Crystal record: CsSnO6I (P312)

This crystal was built from CsGeO6I (P312; itself a constructed crystal) by replacing Ge by Sn.

Method
HSE06: hybrid DFT (our DFT code), gave the structure
r2SCAN: meta-GGA DFT (our DFT code), relaxed for itself
PBE0+SOC: hybrid DFT (our DFT code), relaxed for itself
SevenNet-0: machine-learned potential, relaxed for itself

Computing times, on virtual CPUs of a shared AMD EPYC server
Method | k-points | One run
HSE06 (our DFT code) | 6×6×4 | 92 s on 2 CPUs
r2SCAN (our DFT code) | 6×6×4 | 39 s on 1 CPU
mBEEF (VASP) | 6×6×4 | not given
LAK (VASP) | 6×6×4 | not given
PBE0+SOC (our DFT code) | 4×4×3 | 3.3 min on 4 CPUs
HSE06+BSE (VASP) | 5×5×4 | not given
SevenNet-0 | n/a | under 1 s on 1 CPU
One run is the wall time to compute the 9-atom cell from scratch, at fixed geometry with those k-points, plus any analysis of its bands, orbitals and charges, which differs between methods. Semilocal runs correct the energies, forces and stresses of PBE0+SOC (our DFT code) for a coarse k-mesh, and a single run's time leaves them out. The time of a method with +BSE in its name includes its semilocal bands and screening, but not the run whose gap it borrows.

The formation energy's elemental references include the I2 molecule. PBE0 is a global hybrid on PBE. PBE0 typically makes a semiconductor's gap 0.5 eV too wide.

Structure
The crystal is trigonal (P312). Its primitive cell in POSCAR format:
CsSnO6I
1.0
5.3048 0 0
-2.6524 4.5941 0
0 0 6.8202
O Sn I Cs
6 1 1 1
Direct
0.3971 0.0263 0.6592
0.9737 0.3709 0.6592
0.6291 0.6029 0.6592
0.9737 0.6029 0.3408
0.6291 0.0263 0.3408
0.3971 0.3709 0.3408
0.3333 0.6667 0.5
0.6667 0.3333 0.5
0 0 0

Cs has 6 O at 3.09 Å; Sn has 6 O at 2.07 Å; I has 6 O at 1.88 Å.

Properties
Property | HSE06 | r2SCAN | PBE0+SOC | SevenNet-0
Band gap (eV) | 4.27 | 3.08 | 5.02 | n/a
Formation energy (eV/atom) | −1.023 | −1.176 | n/a | −1.137
Volume per atom (Å³) | 18.47 | 18.45 | 18.45 | 19.35
Bulk modulus (GPa) | n/a | n/a | 52 | 34
Harmonic-mean electron mass (m_e) | n/a | 0.573 | n/a | n/a
Harmonic-mean hole mass (m_e) | n/a | 3.52 | n/a | n/a
Shear modulus (GPa) | n/a | n/a | 23 | 17
Debye temperature from elasticity (K) | n/a | n/a | 275 | 237
Highest TO phonon at Γ (cm⁻¹) | 713 | 682 | 713 | 601

In HSE06 the gap is indirect. Excitons were added by the Bethe-Salpeter equation (HSE06+BSE, in VASP), on r2SCAN bands moved rigidly to the gap of HSE06. In tests, such excitons' binding energies lay 10 to 90% above those of published calculations. The ions are held still. In a polar crystal their screening weakens the real binding, at times severalfold if it is well under 1 eV. The equation's k-mesh and limited bands can put its refractive index 5% off, or 10% near the absorption edge. HSE06's gap is often 1 to 3 eV too narrow in a wide-gap crystal, and about 1 eV in a thin film, which puts the excitons too low by as much, and an index up to 15% too high. In HSE06+BSE, the lowest direct exciton's binding energy is 1.67 eV and the mean refractive index at 589 nm is 1.81. The binding energy counts from the smallest direct gap, and that exciton is dark or weak.

Stability
At 0 K, HSE06 finds no imaginary vibration at the zone centre.